Relaxed surfaces of TiBeCo2 (R-3m)

Miller indices refer to the conventional cell with roughly a = 4.6 Å, c = 21.6 Å. A slab's termination, or an adsorbate's site, needn't be the most stable one. Unless it was free, the lattice is the bulk crystal's, which may come from another functional.

A (0001) slab (6 Be, 12 Co and 6 Ti atoms, net moment 10.3 μB), relaxed in r2SCAN with the first 11 atoms held:
24
Lattice="4.6683 0 0 -2.3341 4.0429 0 0 0 27.4041" pbc="T T F"
Co 1.16 0.67 11.002
Co 3.508 0.67 11.002
Co 2.334 2.703 11.002
Be 0 0 12.802
Be 2.334 1.348 12.802
Ti 0 2.695 12.802
Co 1.174 0.678 14.602
Co 3.495 0.678 14.602
Co 2.334 2.687 14.602
Ti 0 2.695 15.837
Be 0 0 16.428
Co -1.156 2.028 7.417
Co 1.156 2.028 7.417
Co 0 4.03 7.417
Ti 0 0 8.561
Be 2.334 1.348 9.186
Ti 0 2.695 9.754
Ti 2.334 1.348 16.87
Co 0 1.354 18.253
Co -1.161 3.366 18.253
Co 1.161 3.366 18.253
Ti 2.334 1.348 19.498
Be 0 0 20.009
Be 0 2.695 20.026

A (11-26) slab (18 Be, 36 Co and 18 Ti atoms, net moment 30.9 μB), relaxed in r2SCAN:
72
Lattice="8.0857 0 0 2.6952 8.6247 0 0 0 26.4621" pbc="T T F"
Co 2.703 0.723 7.418
Be 1.537 2.592 8.102
Be 3.844 2.593 8.114
Ti 2.643 6.068 8.192
Co 5.048 4.652 8.345
Co 8.395 4.527 8.408
Be 8.032 6.666 8.383
Co 4.646 0.541 8.567
Co 0.765 0.588 8.588
Ti 6.76 2.237 8.729
Ti 5.389 7.161 8.794
Co 2.661 4.04 9.188
Co 9.439 8.218 9.235
Co 4.718 3.102 10.119
Ti 6.726 4.881 10.077
Ti 2.708 1.184 10.176
Co 8.775 3.063 10.16
Co 3.35 7.49 10.191
Be 4.066 5.319 10.289
Co 7.431 7.517 10.281
Be 5.453 0.951 10.539
Be 8.016 0.92 10.556
Ti 9.404 5.834 10.594
Co 6.723 2.556 11.323
Co 5.389 6.902 11.28
Ti 2.685 3.616 11.854
Be 4.029 8.471 12.131
Be 6.739 8.484 12.142
Be 8.106 4.087 12.194
Co 0.696 1.962 12.297
Co 4.684 2.008 12.254
Co 3.345 6.299 12.256
Co 7.396 6.288 12.283
Ti 9.423 8.286 12.433
Ti 5.366 4.565 12.576
Co 2.688 1.309 13.232
Co 9.441 5.614 13.231
Ti 6.762 2.358 13.886
Ti 5.401 7.262 14.029
Co 0.698 0.624 14.206
Co 4.732 0.636 14.179
Co 7.444 4.915 14.209
Co 3.347 4.961 14.165
Be 4.023 2.836 14.268
Be 2.709 7.077 14.331
Be 8.085 7.064 14.32
Ti 1.358 3.307 14.609
Co 5.406 4.368 15.139
Co 6.74 0.021 15.182
Ti 2.725 1.09 15.868
Be 4.112 6.003 15.907
Be 6.675 5.972 15.923
Be 8.063 1.604 16.173
Co 7.393 8.031 16.181
Co 7.411 3.821 16.343
Co 3.353 3.86 16.302
Ti 9.421 5.74 16.286
Co 3.388 8.058 16.271
Ti 5.402 2.042 16.385
Co 5.385 7.329 17.227
Co 1.382 2.883 17.274
Ti 5.369 4.687 17.733
Ti 9.434 8.387 17.668
Co 3.278 6.335 17.874
Co 7.482 6.382 17.895
Be 4.096 0.257 18.079
Co 7.081 2.271 18.117
Co 3.734 2.396 18.054
Ti 1.4 0.855 18.27
Be 8.284 4.33 18.348
Be 2.506 4.331 18.361
Co 9.426 6.2 19.044

A (01-12) slab (9 Be, 18 Co and 9 Ti atoms, net moment 16.6 μB), relaxed in r2SCAN with the first 15 atoms held:
36
Lattice="4.6683 0 0 0 7.7367 0 0 0 25.4344" pbc="T T F"
Co 0 4.644 10.505
Be 0 2.46 11.14
Ti 2.334 6.328 11.14
Co 0 0.276 11.774
Ti 2.334 1.437 12.197
Co 1.174 3.935 12.411
Co 3.495 3.935 12.411
Be 0 5.859 12.403
Be 2.334 5.389 13.666
Co 1.16 7.313 13.658
Co 3.508 7.313 13.658
Ti 0 2.075 13.872
Co 2.334 3.235 14.295
Be 2.334 1.052 14.929
Ti 0 4.92 14.929
Be 2.334 3.872 7.532
Ti 0 0.102 7.807
Co 2.334 1.746 7.957
Ti 0 3.009 8.434
Co 1.181 5.422 8.606
Co 3.487 5.422 8.606
Be 2.334 7.275 8.647
Co 1.171 0.987 9.847
Co 3.497 0.987 9.847
Be 0 6.752 10
Ti 2.334 3.483 10.068
Co 2.334 6.56 15.577
Ti 0 0.013 15.855
Co 1.128 2.512 16.223
Co 3.541 2.512 16.223
Be 2.334 4.406 16.437
Be 0 4.1 17.372
Ti 2.334 0.742 17.535
Co 1.121 6.14 17.462
Co 3.547 6.14 17.462
Co 0 1.109 17.926

A (10-11) slab (18 Be, 36 Co and 18 Ti atoms, net moment 33.5 μB), relaxed in r2SCAN:
72
Lattice="7.7367 0 0 2.8168 8.9015 0 0 0 26.6244" pbc="T T F"
Co 8.144 7.326 7.639
Co 6.693 2.67 7.672
Ti 2.884 8.892 7.847
Ti 4.859 0.899 8.096
Ti 6.31 5.362 8.067
Be 2.347 6.432 8.646
Be 1.041 2.297 8.675
Co 2.321 0.495 8.992
Co 4.452 7.147 8.958
Co 3.153 2.584 9.137
Co 3.914 4.957 9.11
Be 6.645 7.715 9.322
Be 5.285 3.187 9.396
Co 7.402 3.77 9.624
Co 8.106 6.018 9.6
Co 8.929 8.186 9.627
Co 6.834 1.508 9.654
Be 1.798 4.325 9.668
Be 3.348 8.715 10.245
Ti 4.267 1.069 10.826
Ti 5.668 5.575 10.829
Co 3.733 3.716 11.026
Co 5.27 8.106 11.023
Ti 2.768 6.319 11.238
Ti 1.446 2.109 11.329
Co 8.208 4.753 11.589
Co 6.709 0.311 11.654
Ti 6.301 2.895 11.91
Ti 7.734 7.342 11.866
Be 3.735 8.571 12.589
Be 2.361 4.163 12.773
Co 3.08 0.235 12.999
Co 3.802 2.473 12.99
Co 4.518 4.679 13.009
Co 5.226 6.93 13.019
Be 5.277 0.778 13.312
Be 6.685 5.229 13.312
Co 7.473 1.322 13.626
Co 8.145 3.529 13.606
Co 8.852 5.779 13.615
Co 9.569 7.985 13.635
Be 3.272 6.295 13.852
Be 1.899 1.888 14.035
Ti 7.07 7.564 14.714
Ti 5.636 3.116 14.758
Co 3.844 1.246 14.97
Co 5.162 5.705 15.035
Ti 4.188 8.349 15.295
Ti 2.865 4.14 15.386
Co 8.1 2.353 15.601
Co 9.638 6.742 15.599
Ti 6.287 0.488 15.798
Ti 7.703 4.884 15.795
Be 2.286 1.743 16.379
Co 3.72 0.049 16.97
Co 4.442 2.273 16.998
Co 5.265 4.44 17.024
Be 3.835 6.134 16.956
Co 5.968 6.689 17
Be 8.085 7.271 17.229
Be 6.726 2.744 17.303
Co 9.457 5.501 17.515
Co 10.217 7.874 17.488
Co 0.495 1.062 17.632
Co 1.182 3.311 17.666
Be 4.592 8.161 17.949
Be 3.287 4.026 17.978
Ti 5.694 0.658 18.528
Ti 7.061 5.096 18.558
Ti 2.75 1.567 18.777
Co 5.226 3.133 18.986
Co 6.678 7.789 18.952

A (11-20) slab (15 Be, 30 Co and 15 Ti atoms, net moment 26.4 μB), relaxed in r2SCAN with the first 24 atoms held:
60
Lattice="7.7367 0 0 -2.8168 7.5792 0 0 0 25.2103" pbc="T T F"
Co 5.344 1.271 10.845
Co -0.424 6.308 10.845
Co 0.985 2.518 10.858
Co 3.935 5.061 10.858
Be 3.868 0 12.018
Co 1.685 0.634 12.018
Be -0.469 1.263 12.018
Ti 3.483 2.732 12.018
Ti -1.408 3.79 12.018
Ti 1.437 4.847 12.018
Be -2.348 6.316 12.018
Co 3.235 6.945 12.018
Co 5.344 1.271 13.192
Co 0.985 2.518 13.179
Co 3.935 5.061 13.179
Co -0.424 6.308 13.192
Ti 0 0 14.352
Ti 2.845 1.057 14.352
Be -0.939 2.526 14.352
Co 4.644 3.155 14.352
Be 2.46 3.79 14.352
Co 0.276 4.424 14.352
Be -1.878 5.053 14.352
Ti 2.075 6.522 14.352
Be 3.868 0 7.55
Be -0.448 1.276 7.452
Ti 3.49 2.687 7.549
Ti 1.43 4.892 7.549
Be 5.368 6.304 7.452
Co 1.693 0.629 7.673
Co 3.227 6.95 7.673
Ti -1.408 3.79 7.787
Co 5.338 1.392 8.397
Co 0.963 2.648 8.368
Co 3.957 4.931 8.368
Co -0.418 6.187 8.397
Ti 0 0 9.692
Ti 2.836 1.047 9.737
Be 2.46 3.79 9.705
Ti 2.084 6.532 9.737
Be -0.893 2.43 9.767
Co 4.679 3.173 9.764
Co 0.241 4.406 9.764
Be 5.813 5.15 9.767
Co 5.363 1.25 15.556
Co 0.961 2.518 15.588
Co 3.959 5.061 15.588
Co -0.443 6.329 15.556
Ti -1.408 3.79 16.485
Ti 3.409 2.659 16.622
Ti 1.511 4.92 16.622
Be 3.868 0 16.724
Co 1.722 0.664 16.747
Be 7.295 1.178 16.719
Be -2.375 6.402 16.719
Co 3.198 6.916 16.747
Co 5.347 1.871 17.745
Co -0.427 5.708 17.745
Co 0.575 3.018 17.77
Co 4.345 4.561 17.77

A (11-23) slab (15 Be, 30 Co and 15 Ti atoms, net moment 27.1 μB), relaxed in r2SCAN with the first 23 atoms held:
60
Lattice="7.7367 0 0 1.4084 7.9621 0 0 0 25.258" pbc="T T F"
Co 5.344 0.415 10.691
Co 1.685 1.751 10.689
Co 2.393 5.731 10.676
Be 7.267 1.452 11.242
Ti 7.737 4.106 11.242
Be 8.206 6.76 11.242
Co 5.344 2.48 11.808
Co 6.052 6.46 11.795
Co 2.393 7.796 11.794
Ti 2.845 3.602 12.172
Be 3.868 6.158 12.353
Ti 3.483 0.752 12.534
Co 0.985 1.875 12.898
Co 5.344 4.521 12.913
Co 1.685 5.856 12.911
Ti 6.328 0.249 13.464
Be 6.798 2.903 13.464
Be 7.267 5.557 13.464
Co 4.644 2.604 14.017
Co 0.985 3.939 14.016
Co 5.344 6.586 14.03
Ti 2.845 7.708 14.394
Be 2.46 2.302 14.575
Co 7.469 1.319 7.406
Co 8.497 6.74 7.408
Co 3.328 7.611 7.373
Ti 4.021 3.43 7.905
Be 5.106 5.979 7.972
Ti 5.017 0.484 8.128
Co 2.379 1.519 8.46
Co 2.997 5.71 8.464
Co 6.555 4.307 8.61
Be 8.219 2.761 9.016
Be 8.626 5.174 9.047
Ti 1.508 7.929 9.274
Co 6.08 2.245 9.371
Co 6.801 6.425 9.384
Co 2.437 3.681 9.598
Ti 4.344 7.469 9.962
Be 3.913 2.049 10.113
Ti 4.926 4.598 10.321
Ti 3.51 4.858 14.739
Co 3.991 0.663 15.106
Co 8.726 6.003 15.112
Co 8.043 1.98 15.153
Be 5.897 1.815 15.589
Ti 6.352 4.353 15.645
Be 6.773 6.903 15.602
Co 7.21 0.099 16.308
Co 3.848 2.608 16.395
Co 4.589 6.851 16.378
Ti 1.498 3.873 16.561
Be 2.418 6.449 16.774
Ti 2.042 0.972 16.888
Co 3.944 4.78 17.039
Co 7.266 2.412 17.25
Co 7.853 5.865 17.225
Ti 5.17 0.475 17.513
Be 5.371 3.295 17.777
Be 5.797 5.698 17.763

A (01-18) slab (15 Be, 30 Co and 15 Ti atoms, net moment 26.4 μB), relaxed in r2SCAN:
60
Lattice="4.6683 0 0 0 12.9931 0 0 0 25.2429" pbc="T T F"
Co 2.334 1.006 7.508
Be 0 10.451 7.593
Co 1.15 7.114 7.87
Co 3.518 7.114 7.87
Ti 0 4.649 7.988
Be 2.334 3.135 8.092
Ti 0 1.647 8.426
Co 1.185 12.2 8.43
Co 3.483 12.2 8.43
Ti 2.334 9.545 8.465
Co 2.334 5.306 8.761
Be 0 8.642 8.892
Be 2.334 7.307 9.718
Co 0 10.642 9.717
Ti 2.334 1.24 10.026
Co 1.171 3.623 9.955
Co 3.498 3.623 9.955
Ti 0 6.335 10.319
Be 0 12.803 10.351
Ti 2.334 11.385 10.688
Co 1.167 8.952 10.781
Co 3.501 8.952 10.781
Co 0 1.954 11.078
Be 2.334 5.198 11.06
Be 0 4.042 11.843
Co 2.334 7.257 11.918
Co 1.177 0.298 12.251
Co 3.491 0.298 12.251
Ti 0 10.893 12.349
Ti 2.334 2.93 12.621
Be 2.334 9.426 12.621
Ti 0 7.959 12.893
Co 1.177 5.561 12.992
Co 3.491 5.561 12.992
Co 2.334 11.595 13.325
Be 0 1.817 13.4
Be 2.334 0.661 14.183
Co 0 3.905 14.165
Co 1.167 9.901 14.462
Co 3.501 9.901 14.462
Ti 2.334 7.468 14.555
Be 0 6.05 14.892
Ti 0 12.517 14.923
Ti 2.334 4.619 15.217
Co 1.171 2.236 15.288
Co 3.498 2.236 15.288
Co 0 8.21 15.526
Be 2.334 11.546 15.525
Be 0 10.211 16.351
Co 2.334 0.554 16.482
Ti 0 4.212 16.817
Co 1.185 6.652 16.813
Co 3.483 6.652 16.813
Ti 2.334 9.307 16.778
Be 2.334 2.724 17.151
Ti 0 1.21 17.255
Co 1.15 11.738 17.373
Co 3.518 11.738 17.373
Co 2.334 4.853 17.735
Be 0 8.401 17.65
